Relaxed structures from a DFT study of the reaction Al(acac)* → Al* + acac* on Al-terminated θ-CuAl2(001) precovered with 10.9 O per nm²

They can include metastable forms and reference structures, such as a clean host or a free molecule. Learned potentials proposed many of the starting structures, and made any amorphous part.

A slab (Al64Cu24O16), relaxed in rev-vdW-DF2 with the first 48 atoms held:
104
Lattice="12.0884 0 0 0 12.0884 0 0 0 27.5" pbc="T T F"
Al 3.979 0.957 6
Al 10.023 0.957 6
Al 0.957 2.065 6
Al 7.001 2.065 6
Al 5.088 3.979 6
Al 11.132 3.979 6
Al 2.065 5.088 6
Al 8.11 5.088 6
Al 3.979 7.001 6
Al 10.023 7.001 6
Al 0.957 8.11 6
Al 7.001 8.11 6
Al 5.088 10.023 6
Al 11.132 10.023 6
Al 2.065 11.132 6
Al 8.11 11.132 6
Cu 0 0 7.218
Cu 6.044 0 7.218
Cu 3.022 3.022 7.218
Cu 9.066 3.022 7.218
Cu 0 6.044 7.218
Cu 6.044 6.044 7.218
Cu 3.022 9.066 7.218
Cu 9.066 9.066 7.218
Al 2.065 0.957 8.435
Al 8.11 0.957 8.435
Al 5.088 2.065 8.435
Al 11.132 2.065 8.435
Al 0.957 3.979 8.435
Al 7.001 3.979 8.435
Al 3.979 5.088 8.435
Al 10.023 5.088 8.435
Al 2.065 7.001 8.435
Al 8.11 7.001 8.435
Al 5.088 8.11 8.435
Al 11.132 8.11 8.435
Al 0.957 10.023 8.435
Al 7.001 10.023 8.435
Al 3.979 11.132 8.435
Al 10.023 11.132 8.435
Cu 0 0 9.653
Cu 6.044 0 9.653
Cu 3.022 3.022 9.653
Cu 9.066 3.022 9.653
Cu 0 6.044 9.653
Cu 6.044 6.044 9.653
Cu 3.022 9.066 9.653
Cu 9.066 9.066 9.653
Al 7.016 2.078 10.732
Al 2.007 5.079 10.753
Al 3.953 6.989 10.822
Al 0.962 8.102 10.756
Al 7.043 8.067 10.809
Al 2.06 11.059 10.818
Al 3.966 1.011 10.932
Al 1.008 2.078 10.856
Al 5.069 4.021 10.895
Al 7.984 5.011 10.905
Al 10.01 6.964 10.92
Al 5.096 10.049 10.913
Al 11.085 10.073 10.876
Al 8.057 11.12 10.883
Al 11.095 4.015 10.951
Al 10.085 1.078 11.054
Cu 5.995 0.099 12.043
Cu 5.968 6.131 11.963
Cu 3.109 9.016 12.05
Cu 0.019 0.004 12.11
Cu 3.034 3.168 12.05
Cu 12.065 6.114 12.143
Cu 9.013 3.123 12.15
Cu 9.181 9.01 12.152
Al 7.488 1.58 13.352
Al 1.625 4.736 13.437
Al 1.561 7.631 13.374
Al 9.547 5.308 13.466
Al 11.149 9.606 13.586
Al 1.831 10.621 13.642
Al 6.74 4.631 13.747
Al 7.01 7.488 13.741
Al 7.331 10.754 13.711
O 1.225 0.22 13.803
Al 2.043 1.798 13.8
Al 4.368 6.303 13.839
O 7.862 9.044 13.8
Al 4.603 3.058 13.949
O 6.432 2.837 14.125
O 2.567 6.231 14.14
O 0.761 9.171 14.11
Al 4.535 9.382 14.058
Al 4.604 12.041 14.111
O 8.235 0.173 14.321
O 7.945 5.955 14.276
O 0.977 3.233 14.404
Al 10.011 0.236 14.527
O 5.283 7.778 14.518
O 3.364 10.748 14.543
O 3.773 1.535 14.605
Al 11.28 3.178 14.628
O 5.002 4.766 14.552
O 5.771 10.654 14.594
O 10.589 10.745 14.739
O 10.548 4.706 14.751
O 10.665 1.681 15.119
